Relaxed point defects in BSe (R-3m)

Each is one defect in a periodic cell, named by the atoms that it adds and removes. Nearby atoms may have rearranged, and its site needn't be the most stable one. Unless it was free, the lattice is the bulk crystal's, which may come from another functional.

One B vacancy (B23Se24, charge -3), loosely relaxed in r2SCAN+rVV10:
47
Lattice="-4.8827 -8.4572 0 -6.5103 -1.8794 7.0778 -6.5103 1.8794 -7.0778" pbc="T T T"
B -9.745 -3.771 -6.255
B -8.1 -0.967 -6.262
Se -9.776 -5.608 -5.412
Se -6.512 -0.018 -5.431
Se -8.149 -2.81 -5.323
Se -14.661 -6.592 -1.762
Se -11.385 -6.593 -1.768
Se -8.109 -6.606 -1.765
Se -13.014 -3.772 -1.768
Se -9.75 -3.795 -1.78
Se -6.52 -3.749 -1.758
Se -8.142 -0.935 -1.778
Se -4.875 -0.946 -1.776
Se -11.38 -0.976 -1.698
B -9.731 -5.664 -0.859
B -13.03 -5.643 -0.857
B -11.371 -2.825 -0.852
B -8.149 -2.8 -0.853
B -4.872 -2.819 -0.857
B -6.507 -0.008 -0.854
B -6.496 -5.624 -0.839
B -9.766 -0.015 -0.843
B -3.235 -0.034 -0.849
B -14.668 -8.418 0.827
B -11.399 -8.447 0.822
B -8.126 -8.436 0.823
B -9.755 -5.659 0.823
B -13.03 -5.642 0.827
B -6.536 -5.647 0.833
B -11.413 -2.844 0.819
B -8.176 -2.79 0.828
B -4.871 -2.818 0.825
Se -13.027 -7.512 1.749
Se -9.765 -7.528 1.737
Se -6.55 -7.47 1.707
Se -11.381 -4.718 1.732
Se -8.153 -4.657 1.744
Se -4.888 -4.689 1.733
Se -9.796 -1.851 1.734
Se -6.518 -1.865 1.735
Se -3.239 -1.87 1.727
Se -9.76 -5.649 5.284
Se -11.389 -8.435 5.38
Se -8.134 -2.858 5.363
B -9.798 -7.496 6.228
B -8.156 -4.695 6.22
B -6.494 -1.898 6.916

One B vacancy (B23Se24, charge -2, atomic moments summing to 0.6 μB), loosely relaxed in r2SCAN+rVV10:
47
Lattice="-4.8827 -8.4572 0 -6.5103 -1.8794 7.0778 -6.5103 1.8794 -7.0778" pbc="T T T"
B -8.128 -0.971 -6.299
B -9.755 -3.779 -6.229
Se -6.509 0.142 -5.723
Se -9.715 -5.567 -5.261
Se -8.135 -2.779 -5.337
Se -14.677 -6.59 -1.755
Se -11.383 -6.587 -1.77
Se -8.101 -6.604 -1.756
Se -13.013 -3.79 -1.792
Se -9.72 -3.798 -1.802
Se -8.16 -0.915 -1.753
Se -4.865 -0.941 -1.752
Se -6.529 -3.733 -1.745
Se -11.425 -0.966 -1.626
B -13.035 -5.651 -0.858
B -9.734 -5.657 -0.857
B -11.333 -2.884 -0.888
B -6.476 -5.631 -0.835
B -8.141 -2.788 -0.847
B -4.881 -2.821 -0.847
B -9.779 0.02 -0.793
B -6.508 0.008 -0.846
B -3.239 0.001 -0.805
B -11.394 -8.427 0.832
B -6.525 -5.657 0.846
B -13.03 -5.639 0.827
B -9.756 -5.639 0.827
B -11.381 -2.862 0.784
B -8.173 -2.782 0.833
B -4.873 -2.817 0.835
B -14.686 -8.39 0.882
B -8.115 -8.408 0.869
Se -9.779 -7.51 1.744
Se -11.398 -4.696 1.735
Se -8.15 -4.646 1.734
Se -6.518 -1.852 1.735
Se -3.237 -1.87 1.734
Se -9.803 -1.85 1.743
Se -13.011 -7.51 1.752
Se -6.565 -7.461 1.78
Se -4.888 -4.686 1.751
Se -11.406 -8.377 5.288
Se -9.776 -5.665 5.286
Se -8.079 -2.843 5.445
B -9.82 -7.515 6.241
B -8.186 -4.741 6.185
B -6.506 -2.337 6.704

One Se vacancy (B24Se23, charge -2, atomic moments summing to 1.1 μB), relaxed in r2SCAN+rVV10:
47
Lattice="-4.8827 -8.4572 0 -6.5103 -1.8794 7.0778 -6.5103 1.8794 -7.0778" pbc="T T T"
B -11.39 -6.574 -6.248
B -9.753 -3.756 -6.245
B -8.137 -0.943 -6.244
Se -9.765 -5.632 -5.319
Se -8.152 -2.803 -5.302
Se -6.514 0.015 -5.324
Se -11.375 -0.946 -1.755
Se -8.091 -0.914 -1.752
Se -14.584 -6.573 -1.742
Se -8.2 -6.548 -1.74
Se -12.996 -3.808 -1.745
Se -9.775 -3.807 -1.743
Se -6.51 -3.765 -1.749
Se -4.916 -0.917 -1.741
B -13.008 -5.63 -0.85
B -11.387 -2.837 -0.851
B -9.732 0.013 -0.852
B -3.283 0.029 -0.85
B -6.53 -5.653 -0.842
B -9.77 -5.616 -0.843
B -8.162 -2.798 -0.847
B -4.866 -2.821 -0.846
B -6.503 -0.045 -0.84
B -14.636 -8.452 0.829
B -11.388 -8.44 0.799
B -8.154 -8.442 0.828
B -12.985 -5.646 0.791
B -9.793 -5.642 0.795
B -6.522 -5.626 0.838
B -11.392 -2.82 0.831
B -8.127 -2.825 0.838
B -4.887 -2.82 0.834
Se -13.019 -7.506 1.743
Se -9.778 -7.5 1.745
Se -4.879 -4.703 1.749
Se -9.767 -1.867 1.749
Se -3.259 -1.863 1.744
Se -6.514 -7.509 1.751
Se -11.395 -4.684 1.758
Se -8.131 -4.681 1.789
Se -6.509 -1.895 1.785
Se -11.385 -8.463 5.331
Se -9.75 -5.658 5.335
Se -8.149 -2.811 5.322
B -9.732 -7.547 6.232
B -8.114 -4.697 6.232
B -6.507 -1.877 6.228

One Se vacancy (B24Se23, charge -4), relaxed in r2SCAN+rVV10:
47
Lattice="-4.8827 -8.4572 0 -6.5103 -1.8794 7.0778 -6.5103 1.8794 -7.0778" pbc="T T T"
B -11.396 -6.513 -6.18
B -9.727 -3.69 -6.17
B -8.12 -0.978 -6.167
Se -9.728 -5.591 -5.288
Se -6.5 0.075 -5.294
Se -8.212 -2.765 -5.192
Se -8.15 -6.553 -1.673
Se -14.562 -6.543 -1.697
Se -9.775 -3.751 -1.742
Se -12.979 -3.735 -1.741
Se -6.483 -3.732 -1.718
Se -11.354 -0.898 -1.693
Se -8.064 -0.864 -1.689
Se -4.87 -0.888 -1.676
B -9.974 -5.708 -1.192
B -11.332 -6.548 -1.007
B -12.842 -5.66 -0.954
B -6.498 -5.604 -0.791
B -11.378 -2.795 -0.792
B -8.118 -2.757 -0.815
B -4.851 -2.778 -0.781
B -9.701 0.05 -0.79
B -11.32 -8.245 -0.684
B -3.268 0.043 -0.737
B -12.232 -5.854 0.532
B -14.568 -8.387 0.883
B -8.178 -8.418 0.948
B -6.552 -5.571 0.88
B -8.119 -2.868 0.859
B -11.382 -2.805 0.896
B -4.857 -2.823 0.9
B -11.292 -8.543 0.978
Se -8.265 -4.743 1.609
Se -12.888 -7.435 1.736
Se -6.509 -7.448 1.801
Se -4.891 -4.7 1.778
Se -6.521 -1.957 1.81
Se -3.198 -1.86 1.774
Se -9.724 -1.818 1.765
Se -11.441 -4.567 1.858
Se -9.749 -7.672 2.001
Se -11.357 -8.432 5.354
Se -9.726 -5.619 5.376
Se -8.125 -2.788 5.418
B -9.708 -7.494 6.304
B -8.083 -4.702 6.309
B -6.488 -1.832 6.299

One Se vacancy (B24Se23, charge -1, atomic moments summing to 0.5 μB), relaxed in r2SCAN+rVV10:
47
Lattice="-4.8827 -8.4572 0 -6.5103 -1.8794 7.0778 -6.5103 1.8794 -7.0778" pbc="T T T"
B -11.384 -6.576 -6.25
B -9.76 -3.755 -6.244
B -8.139 -0.943 -6.24
Se -9.761 -5.634 -5.326
Se -8.164 -2.801 -5.29
Se -6.509 0.01 -5.33
Se -8.174 -6.576 -1.751
Se -13.019 -3.792 -1.756
Se -9.808 -3.846 -1.767
Se -6.505 -3.762 -1.774
Se -11.365 -0.956 -1.767
Se -8.075 -0.867 -1.768
Se -14.61 -6.57 -1.749
Se -4.891 -0.918 -1.745
B -6.515 -5.645 -0.852
B -11.394 -2.843 -0.855
B -8.142 -2.809 -0.874
B -9.736 0.016 -0.853
B -9.74 -5.671 -0.82
B -13.113 -5.585 -0.818
B -4.87 -2.826 -0.85
B -6.457 -0.017 -0.81
B -3.258 0.015 -0.836
B -14.634 -8.454 0.827
B -11.374 -8.421 0.841
B -8.143 -8.448 0.844
B -9.788 -5.661 0.831
B -13.014 -5.638 0.822
B -6.514 -5.628 0.828
B -11.391 -2.826 0.824
B -8.132 -2.818 0.814
B -4.887 -2.818 0.832
Se -4.886 -4.694 1.748
Se -9.766 -1.871 1.738
Se -13.02 -7.504 1.755
Se -9.761 -7.506 1.787
Se -6.506 -7.507 1.751
Se -11.4 -4.692 1.754
Se -8.13 -4.676 1.761
Se -6.518 -1.89 1.767
Se -3.26 -1.868 1.751
Se -11.39 -8.466 5.321
Se -9.751 -5.653 5.325
Se -8.14 -2.809 5.321
B -9.757 -7.536 6.23
B -8.126 -4.689 6.234
B -6.497 -1.884 6.227

One Se vacancy (B24Se23, charge -3, atomic moments summing to 0.5 μB), relaxed in r2SCAN+rVV10:
47
Lattice="-4.8827 -8.4572 0 -6.5103 -1.8794 7.0778 -6.5103 1.8794 -7.0778" pbc="T T T"
B -11.393 -6.528 -6.195
B -9.728 -3.721 -6.209
B -8.098 -0.943 -6.2
Se -9.743 -5.603 -5.285
Se -8.099 -2.816 -5.304
Se -6.487 0.063 -5.292
Se -14.545 -6.57 -1.681
Se -8.116 -6.571 -1.696
Se -12.95 -3.786 -1.703
Se -9.753 -3.74 -1.739
Se -6.469 -3.734 -1.718
Se -11.352 -0.918 -1.687
Se -8.07 -0.876 -1.69
Se -4.861 -0.883 -1.684
B -9.935 -5.711 -1.27
B -11.331 -6.561 -1.138
B -11.341 -8.234 -0.771
B -12.797 -5.714 -0.792
B -6.49 -5.599 -0.787
B -11.37 -2.812 -0.78
B -8.097 -2.774 -0.802
B -4.838 -2.774 -0.795
B -9.712 0.027 -0.776
B -3.243 0.021 -0.757
B -14.596 -8.44 0.903
B -11.302 -8.434 0.914
B -8.154 -8.427 0.928
B -12.921 -5.595 0.897
B -6.529 -5.572 0.891
B -11.368 -2.832 0.906
B -8.083 -2.845 0.874
B -4.848 -2.796 0.885
Se -8.142 -4.677 1.726
Se -12.972 -7.485 1.819
Se -6.496 -7.462 1.798
Se -4.845 -4.679 1.775
Se -9.727 -1.866 1.789
Se -6.503 -1.861 1.774
Se -3.194 -1.884 1.787
Se -9.723 -7.607 1.913
Se -11.41 -4.621 1.854
Se -11.357 -8.436 5.352
Se -9.714 -5.624 5.357
Se -8.103 -2.808 5.381
B -9.7 -7.51 6.27
B -8.067 -4.703 6.279
B -6.484 -1.844 6.285

One Se vacancy (B24Se23, charge -5, atomic moments summing to 0.5 μB), loosely relaxed in r2SCAN+rVV10:
47
Lattice="-4.8827 -8.4572 0 -6.5103 -1.8794 7.0778 -6.5103 1.8794 -7.0778" pbc="T T T"
B -11.4 -6.516 -6.176
B -9.727 -3.688 -6.17
B -8.127 -0.972 -6.162
Se -9.731 -5.594 -5.286
Se -6.503 0.075 -5.282
Se -8.222 -2.752 -5.188
Se -9.77 -3.746 -1.772
Se -8.142 -6.552 -1.734
Se -14.57 -6.549 -1.691
Se -12.984 -3.741 -1.731
Se -6.479 -3.725 -1.711
Se -11.365 -0.909 -1.67
Se -8.065 -0.869 -1.692
Se -4.87 -0.888 -1.662
B -9.94 -5.706 -1.314
B -11.316 -6.541 -0.974
B -12.823 -5.678 -0.963
B -6.497 -5.59 -0.794
B -11.381 -2.807 -0.782
B -8.13 -2.757 -0.817
B -4.844 -2.767 -0.782
B -9.702 0.042 -0.784
B -11.319 -8.219 -0.667
B -3.273 0.055 -0.735
B -12.186 -5.903 0.507
B -14.574 -8.406 0.89
B -6.552 -5.552 0.875
B -8.121 -2.872 0.857
B -11.391 -2.828 0.902
B -4.857 -2.815 0.895
B -11.306 -8.53 0.989
B -8.193 -8.41 0.952
Se -8.239 -4.727 1.645
Se -12.908 -7.44 1.741
Se -6.512 -7.438 1.788
Se -4.886 -4.689 1.775
Se -11.436 -4.587 1.85
Se -6.522 -1.957 1.807
Se -3.205 -1.853 1.786
Se -9.733 -1.832 1.767
Se -9.758 -7.665 2.007
Se -11.365 -8.417 5.372
Se -9.72 -5.624 5.382
Se -8.13 -2.788 5.436
B -9.71 -7.512 6.306
B -8.079 -4.701 6.315
B -6.491 -1.827 6.304

One Se vacancy (B24Se23, charge +1, atomic moments summing to 0.5 μB), relaxed in r2SCAN+rVV10:
47
Lattice="-4.8827 -8.4572 0 -6.5103 -1.8794 7.0778 -6.5103 1.8794 -7.0778" pbc="T T T"
B -11.393 -6.575 -6.258
B -9.768 -3.768 -6.27
B -8.136 -0.923 -6.258
Se -8.148 -2.807 -5.362
Se -9.769 -5.632 -5.333
Se -6.515 0.014 -5.332
Se -14.604 -6.594 -1.759
Se -8.17 -6.57 -1.77
Se -13.003 -3.782 -1.759
Se -9.792 -3.802 -1.774
Se -6.503 -3.768 -1.795
Se -11.374 -0.959 -1.772
Se -8.111 -0.91 -1.771
Se -4.893 -0.915 -1.764
B -6.491 -5.638 -0.87
B -8.117 -2.831 -0.867
B -4.876 -2.841 -0.869
B -9.572 -5.521 -0.76
B -11.383 -2.825 -0.827
B -6.503 -0.235 -0.759
B -9.753 -0.006 -0.828
B -3.259 0.016 -0.84
B -13.279 -5.48 -0.723
B -14.643 -8.46 0.847
B -8.136 -8.448 0.836
B -6.505 -5.641 0.814
B -11.39 -2.819 0.849
B -8.137 -2.817 0.823
B -4.875 -2.816 0.815
B -11.388 -8.415 0.867
B -12.961 -5.662 0.883
B -9.788 -5.651 0.872
Se -6.508 -7.505 1.746
Se -4.88 -4.693 1.728
Se -6.507 -1.888 1.746
Se -3.26 -1.868 1.744
Se -13.019 -7.513 1.784
Se -9.763 -7.511 1.776
Se -11.386 -4.687 1.793
Se -8.119 -4.684 1.754
Se -9.762 -1.875 1.758
Se -11.383 -8.478 5.28
Se -9.755 -5.646 5.287
Se -8.145 -2.805 5.288
B -9.781 -7.518 6.203
B -8.166 -4.669 6.215
B -6.504 -1.884 6.217

One interstitial B atom (B25Se24, charge +1), loosely relaxed in r2SCAN+rVV10:
49
Lattice="-4.8827 -8.4572 0 -6.5103 -1.8794 7.0778 -6.5103 1.8794 -7.0778" pbc="T T T"
B -11.414 -6.554 -6.187
B -9.755 -3.745 -6.222
B -8.155 -0.917 -6.239
Se -9.789 -5.608 -5.281
Se -8.121 -2.789 -5.338
Se -6.529 0.009 -5.31
Se -11.552 -6.663 -1.956
Se -9.827 -3.753 -1.851
Se -14.726 -6.608 -1.782
Se -8.175 -6.594 -1.845
Se -4.918 -0.954 -1.782
Se -11.448 -0.904 -1.758
Se -13.05 -3.771 -1.74
Se -6.56 -3.764 -1.718
Se -8.209 -1.052 -1.612
B -9.943 -5.711 -1.121
B -13.076 -5.672 -0.899
B -11.429 -2.791 -0.868
B -6.562 -0.007 -0.885
B -3.309 0.015 -0.859
B -6.702 -5.569 -0.756
B -4.905 -2.803 -0.822
B -9.826 -0.002 -0.812
B -8.211 -3.019 -0.722
B -9.753 -5.588 0.515
B -8.325 -4.691 0.744
B -11.389 -8.369 0.787
B -8.174 -8.417 0.821
B -13.02 -5.632 0.783
B -11.408 -2.801 0.812
B -14.672 -8.424 0.867
B -4.881 -2.78 0.856
B -6.59 -5.549 1.029
B -8.114 -2.832 1.078
Se -9.763 -7.378 1.638
Se -11.349 -4.692 1.619
Se -13.027 -7.481 1.744
Se -6.476 -1.757 1.747
Se -6.57 -7.475 1.785
Se -4.846 -4.66 1.769
Se -9.804 -1.855 1.784
Se -3.267 -1.831 1.757
Se -7.806 -4.437 2.574
Se -9.807 -5.653 5.339
Se -8.169 -2.796 5.37
Se -11.496 -8.421 5.457
B -8.176 -4.691 6.239
B -9.799 -7.518 6.265
B -6.547 -1.857 6.29

One interstitial B atom (B25Se24, charge +3), loosely relaxed in r2SCAN+rVV10:
49
Lattice="-4.8827 -8.4572 0 -6.5103 -1.8794 7.0778 -6.5103 1.8794 -7.0778" pbc="T T T"
B -11.389 -6.574 -6.231
B -9.767 -3.759 -6.223
B -8.159 -0.931 -6.236
Se -6.48 -0.014 -5.407
Se -9.778 -5.632 -5.301
Se -8.156 -2.799 -5.305
Se -9.763 -3.768 -2.166
Se -4.874 -0.953 -1.756
Se -14.642 -6.592 -1.732
Se -11.401 -6.575 -1.724
Se -8.12 -6.577 -1.724
Se -13.013 -3.778 -1.71
Se -6.506 -3.788 -1.695
Se -11.375 -0.955 -1.717
Se -8.15 -0.953 -1.712
B -9.761 -5.608 -0.927
B -11.356 -2.846 -0.912
B -8.168 -2.85 -0.906
B -6.494 -5.666 -0.801
B -13.029 -5.649 -0.795
B -4.857 -2.817 -0.832
B -9.765 0.003 -0.801
B -6.489 -0.015 -0.845
B -3.251 -0.018 -0.84
B -9.751 -3.761 -0.141
B -11.404 -8.442 0.85
B -8.132 -8.444 0.845
B -14.65 -8.434 0.883
B -6.482 -5.664 0.885
B -13.042 -5.642 0.887
B -9.765 -5.427 0.862
B -11.26 -2.899 0.896
B -8.29 -2.911 0.89
B -4.874 -2.82 0.857
Se -9.769 -7.46 1.663
Se -6.544 -1.883 1.675
Se -13.025 -7.512 1.791
Se -6.509 -7.539 1.789
Se -4.883 -4.689 1.777
Se -3.272 -1.846 1.789
Se -11.428 -4.709 1.887
Se -8.099 -4.722 1.889
Se -9.771 -1.845 1.884
Se -11.378 -8.475 5.319
Se -9.759 -5.662 5.31
Se -8.129 -2.822 5.309
B -9.768 -7.525 6.249
B -8.164 -4.686 6.241
B -6.525 -1.881 6.241

One interstitial B atom (B25Se24, charge -1), loosely relaxed in r2SCAN+rVV10:
49
Lattice="-4.8827 -8.4572 0 -6.5103 -1.8794 7.0778 -6.5103 1.8794 -7.0778" pbc="T T T"
B -9.764 -3.73 -6.205
B -8.093 -0.882 -6.18
B -11.441 -6.572 -6.13
Se -9.771 -5.609 -5.292
Se -8.108 -2.785 -5.324
Se -6.604 0.093 -5.192
Se -9.782 -3.297 -2.549
Se -13.015 -3.759 -1.766
Se -6.509 -3.758 -1.764
Se -14.631 -6.552 -1.743
Se -11.445 -0.856 -1.702
Se -8.092 -0.874 -1.706
Se -4.867 -0.909 -1.696
Se -8.16 -6.572 -1.639
Se -11.323 -6.542 -1.64
B -11.314 -2.816 -1.063
B -8.21 -2.82 -1.056
B -12.994 -5.625 -0.811
B -6.534 -5.612 -0.785
B -4.884 -2.781 -0.801
B -9.766 0.047 -0.827
B -9.689 -4.03 -0.699
B -6.48 0.041 -0.733
B -3.252 0.01 -0.728
B -9.729 -5.717 -0.562
B -10.693 -3.228 0.492
B -8.838 -3.191 0.554
B -14.668 -8.423 0.842
B -11.354 -8.509 0.947
B -13.003 -5.63 0.865
B -6.556 -5.6 0.89
B -4.9 -2.763 0.874
B -8.14 -8.487 0.96
B -9.749 -5.888 1.102
Se -9.826 -1.844 1.705
Se -13.025 -7.512 1.785
Se -6.536 -7.443 1.842
Se -11.354 -4.715 1.767
Se -8.201 -4.699 1.809
Se -4.909 -4.65 1.751
Se -6.506 -1.905 1.761
Se -3.244 -1.925 1.794
Se -9.768 -7.667 1.999
Se -11.409 -8.434 5.394
Se -9.747 -5.615 5.362
Se -8.136 -2.788 5.397
B -9.76 -7.491 6.273
B -8.103 -4.66 6.296
B -6.536 -1.839 6.352

One interstitial B atom (B25Se24, charge -3), loosely relaxed in r2SCAN+rVV10:
49
Lattice="-4.8827 -8.4572 0 -6.5103 -1.8794 7.0778 -6.5103 1.8794 -7.0778" pbc="T T T"
B -11.401 -6.587 -6.169
B -9.766 -3.722 -6.188
B -8.088 -0.845 -6.183
Se -8.087 -2.758 -5.351
Se -9.761 -5.615 -5.305
Se -6.627 0.137 -5.146
Se -9.353 -3.441 -2.713
Se -14.654 -6.586 -1.705
Se -11.369 -6.586 -1.652
Se -8.195 -6.524 -1.653
Se -13.059 -3.77 -1.697
Se -6.425 -3.723 -1.716
Se -11.371 -1.01 -1.689
Se -8.048 -0.851 -1.708
Se -4.863 -0.906 -1.659
B -8.223 -2.82 -1.119
B -10.067 -3.971 -0.882
B -13.014 -5.651 -0.797
B -6.521 -5.595 -0.818
B -11.492 -2.93 -0.812
B -9.747 -0.016 -0.808
B -4.868 -2.78 -0.736
B -6.498 0.039 -0.702
B -3.247 0.054 -0.74
B -9.887 -5.632 -0.615
B -8.943 -3.227 0.365
B -10.759 -3.212 0.576
B -6.548 -5.579 0.85
B -14.638 -8.46 0.868
B -8.12 -8.469 0.946
B -12.981 -5.633 0.873
B -4.89 -2.743 0.936
B -11.352 -8.506 0.981
B -9.758 -5.849 1.039
Se -8.211 -4.648 1.679
Se -13.023 -7.489 1.813
Se -6.508 -7.421 1.796
Se -11.346 -4.736 1.808
Se -4.914 -4.65 1.778
Se -3.218 -1.901 1.819
Se -9.714 -1.822 1.76
Se -6.459 -1.869 1.88
Se -9.741 -7.623 1.961
Se -11.391 -8.456 5.378
Se -9.755 -5.603 5.408
Se -8.134 -2.786 5.372
B -9.767 -7.498 6.292
B -8.132 -4.652 6.3
B -6.484 -1.893 6.307

One interstitial B atom (B25Se24, charge +2, atomic moments summing to 0.7 μB), loosely relaxed in r2SCAN+rVV10:
49
Lattice="-4.8827 -8.4572 0 -6.5103 -1.8794 7.0778 -6.5103 1.8794 -7.0778" pbc="T T T"
B -11.399 -6.579 -6.226
B -9.77 -3.757 -6.227
B -8.157 -0.935 -6.235
Se -6.491 -0.008 -5.386
Se -9.779 -5.631 -5.306
Se -8.15 -2.806 -5.312
Se -9.762 -3.759 -2.14
Se -4.875 -0.95 -1.762
Se -14.64 -6.594 -1.729
Se -11.396 -6.579 -1.739
Se -8.12 -6.582 -1.731
Se -13.014 -3.777 -1.721
Se -6.504 -3.785 -1.719
Se -11.379 -0.945 -1.723
Se -8.14 -0.943 -1.731
B -9.76 -5.63 -0.904
B -11.373 -2.831 -0.895
B -8.139 -2.827 -0.891
B -6.501 -5.656 -0.798
B -13.022 -5.647 -0.8
B -4.863 -2.814 -0.833
B -9.761 0.001 -0.797
B -6.49 -0.009 -0.837
B -3.256 -0.016 -0.83
B -9.748 -3.752 -0.111
B -11.396 -8.453 0.844
B -8.14 -8.458 0.849
B -9.763 -5.414 0.839
B -4.876 -2.817 0.846
B -14.645 -8.442 0.884
B -6.494 -5.663 0.885
B -13.033 -5.649 0.88
B -11.254 -2.901 0.873
B -8.307 -2.921 0.862
Se -9.776 -7.493 1.695
Se -6.532 -1.876 1.698
Se -13.018 -7.513 1.789
Se -6.517 -7.533 1.794
Se -4.883 -4.687 1.772
Se -3.267 -1.865 1.782
Se -11.426 -4.714 1.865
Se -8.102 -4.727 1.874
Se -9.77 -1.84 1.871
Se -11.387 -8.468 5.326
Se -9.761 -5.659 5.313
Se -8.13 -2.822 5.32
B -9.768 -7.522 6.249
B -8.159 -4.69 6.244
B -6.525 -1.875 6.25

One interstitial B atom (B25Se24, charge -2, atomic moments summing to 0.6 μB), relaxed in r2SCAN+rVV10:
49
Lattice="-4.8827 -8.4572 0 -6.5103 -1.8794 7.0778 -6.5103 1.8794 -7.0778" pbc="T T T"
B -11.42 -6.579 -6.171
B -9.768 -3.731 -6.199
B -8.094 -0.864 -6.197
Se -9.766 -5.623 -5.306
Se -8.1 -2.767 -5.346
Se -6.597 0.101 -5.214
Se -9.517 -3.352 -2.663
Se -14.644 -6.57 -1.722
Se -8.193 -6.541 -1.65
Se -13.029 -3.773 -1.728
Se -6.464 -3.74 -1.742
Se -11.393 -0.953 -1.698
Se -8.051 -0.854 -1.699
Se -4.875 -0.907 -1.668
Se -11.355 -6.581 -1.638
B -8.235 -2.819 -1.103
B -11.45 -2.864 -0.867
B -13.005 -5.644 -0.797
B -6.531 -5.605 -0.811
B -9.95 -3.993 -0.806
B -4.892 -2.775 -0.752
B -9.744 0.012 -0.818
B -6.491 0.037 -0.692
B -3.257 0.037 -0.736
B -9.837 -5.67 -0.597
B -8.899 -3.223 0.419
B -10.726 -3.219 0.563
B -14.64 -8.443 0.855
B -12.987 -5.629 0.876
B -6.544 -5.597 0.859
B -4.902 -2.753 0.924
B -11.348 -8.508 0.992
B -8.127 -8.477 0.95
B -9.748 -5.863 1.063
Se -8.197 -4.666 1.714
Se -9.721 -1.833 1.73
Se -13.022 -7.492 1.81
Se -6.516 -7.438 1.815
Se -11.343 -4.727 1.805
Se -4.914 -4.659 1.768
Se -3.223 -1.912 1.808
Se -6.449 -1.868 1.898
Se -9.741 -7.634 1.981
Se -11.4 -8.444 5.373
Se -9.766 -5.608 5.387
Se -8.141 -2.784 5.378
B -9.767 -7.497 6.28
B -8.13 -4.658 6.284
B -6.508 -1.864 6.309

One interstitial Se atom (B24Se25, charge -2), relaxed in r2SCAN+rVV10:
49
Lattice="-4.8827 -8.4572 0 -6.5103 -1.8794 7.0778 -6.5103 1.8794 -7.0778" pbc="T T T"
B -11.317 -6.552 -6.152
B -9.716 -3.8 -6.174
B -8.097 -0.93 -6.226
Se -8.089 -2.811 -5.328
Se -6.462 0.008 -5.297
Se -9.696 -5.645 -5.202
Se -14.657 -6.536 -1.893
Se -11.37 -6.594 -1.775
Se -8.086 -6.598 -1.808
Se -13.006 -3.733 -1.802
Se -9.733 -3.746 -1.781
Se -6.443 -3.749 -1.797
Se -11.383 -0.915 -1.772
Se -8.092 -0.903 -1.755
Se -4.91 -0.889 -1.676
B -6.431 -5.655 -0.937
B -13.034 -5.631 -0.947
B -9.724 -5.637 -0.888
B -11.372 -2.795 -0.874
B -8.092 -2.8 -0.878
B -9.757 0.075 -0.926
B -4.855 -2.802 -0.822
B -3.228 0.023 -0.814
B -6.519 0.05 -0.741
B -14.637 -8.366 0.737
B -6.44 -5.656 0.714
B -13.037 -5.646 0.71
B -9.732 -5.628 0.787
B -11.367 -2.799 0.798
B -8.104 -2.802 0.793
B -11.411 -8.409 0.91
B -8.12 -8.426 0.862
B -4.869 -2.804 0.851
Se -11.422 -4.706 1.64
Se -8.047 -4.715 1.645
Se -6.473 -7.469 1.748
Se -13.058 -7.448 1.746
Se -4.871 -4.7 1.731
Se -9.74 -1.788 1.651
Se -9.757 -7.463 1.782
Se -6.517 -1.857 1.772
Se -3.229 -1.86 1.755
Se -9.734 -3.745 3.524
Se -11.294 -8.495 5.308
Se -9.729 -5.695 5.403
Se -8.047 -2.777 5.414
B -9.718 -7.574 6.319
B -8.101 -4.684 6.258
B -6.433 -1.838 6.348

One interstitial Se atom (B24Se25, charge -4), loosely relaxed in r2SCAN+rVV10:
49
Lattice="-4.8827 -8.4572 0 -6.5103 -1.8794 7.0778 -6.5103 1.8794 -7.0778" pbc="T T T"
B -11.317 -6.715 -6.459
B -9.773 -3.686 -6.497
B -8.155 -0.937 -6.293
Se -9.803 -5.515 -5.594
Se -8.234 -2.812 -5.465
Se -6.441 -0.066 -5.394
Se -14.694 -6.465 -2.134
Se -11.405 -0.836 -2.139
Se -8.145 -0.896 -1.862
Se -13.05 -3.721 -1.752
Se -4.918 -0.905 -1.755
Se -8.063 -6.634 -1.745
Se -9.771 -3.806 -1.712
Se -11.316 -6.48 -1.562
Se -6.658 -3.772 -1.486
B -9.882 0.183 -1.241
B -6.472 -5.711 -0.777
B -4.948 -2.791 -0.829
B -6.558 0.036 -0.842
B -3.237 -0.025 -0.844
B -9.558 -5.652 -0.748
B -8.297 -2.728 -0.75
B -11.411 -3.599 -0.525
B -12.22 -5.058 -0.347
B -14.725 -8.19 0.425
B -11.463 -8.478 0.826
B -8.14 -8.488 0.836
B -4.976 -2.799 0.845
B -6.341 -5.833 0.874
B -11.259 -2.754 0.876
B -8.465 -2.628 0.896
B -9.385 -5.627 0.952
B -12.905 -5.522 1.1
Se -13.171 -7.479 1.533
Se -9.905 -1.356 1.506
Se -4.804 -4.708 1.637
Se -6.329 -7.728 1.65
Se -9.825 -7.516 1.744
Se -3.283 -1.886 1.742
Se -6.665 -1.895 1.765
Se -9.975 -3.937 1.949
Se -7.735 -5.307 2.141
Se -12.014 -5.178 2.847
Se -11.449 -8.415 5.204
Se -8.161 -2.834 5.243
Se -9.821 -5.558 5.276
B -9.732 -7.502 5.986
B -6.421 -1.93 6.015
B -8.14 -4.675 6.188
